Relaxed structures: P-3m1 La2O3(0001) on P21/c La2SiO5(100)

4 cells of La2O3(0001) on 1 of La2SiO5(100), with [1-100] along [001]; the film is strained by +3.2% and −4.4% in the plane and +1.3% along its normal. The learned potential PET-MAD placed the film on the substrate, for up to three pairs of terminations. DFT then relaxed up to 6 Å on each side of the interface, with the rest of the substrate held and the rest of the film rigid, and the same atoms of each slab alone.

The strained slab of P-3m1 La2O3(0001) alone (24 La and 36 O atoms), relaxed in r2SCAN+rVV10:
60
Lattice="7.0117 0 0 0 7.5015 0 0 0 30.24" pbc="T T F"
O 6.21 1.583 6.751
O 6.21 5.334 6.75
O 2.724 3.458 6.976
O 2.723 7.209 6.978
La 4.007 1.582 7.482
La 0.397 3.458 7.472
La 4.008 5.333 7.48
La 0.396 7.209 7.473
O 5.095 3.459 8.945
O 5.094 7.21 8.944
O 1.273 1.583 9.089
O 1.271 5.333 9.089
La 6.016 1.583 10.54
La 2.434 3.459 10.53
La 6.016 5.333 10.539
La 2.434 7.21 10.53
O 3.707 1.583 11.146
O 3.707 5.334 11.146
O 0.223 3.458 11.256
O 0.223 7.209 11.256
O 5.947 1.583 12.994
O 2.441 3.459 12.994
O 5.947 5.334 12.994
O 2.441 7.21 12.994
La 3.697 1.583 13.661
La 0.191 3.458 13.661
La 3.697 5.333 13.661
La 0.191 7.209 13.661
O 1.295 1.583 15.181
O 4.801 3.459 15.181
O 1.295 5.334 15.181
O 4.801 7.209 15.181
La 5.912 1.583 16.702
La 2.406 3.458 16.702
La 5.912 5.334 16.702
La 2.406 7.209 16.702
O 3.659 1.583 17.369
O 0.153 3.458 17.369
O 3.659 5.334 17.369
O 0.153 7.209 17.369
O 5.894 1.584 19.135
O 2.388 3.46 19.135
O 5.894 5.335 19.135
O 2.388 7.21 19.135
La 3.637 1.583 19.818
La 0.131 3.458 19.818
La 3.637 5.334 19.818
La 0.131 7.209 19.818
O 1.184 1.587 21.334
O 4.69 3.462 21.334
O 1.184 5.338 21.334
O 4.69 7.213 21.334
La 5.634 1.587 22.908
La 2.128 3.462 22.908
La 5.634 5.337 22.908
La 2.128 7.213 22.908
O 3.381 1.584 23.542
O 6.886 3.46 23.542
O 3.381 5.335 23.542
O 6.886 7.21 23.542
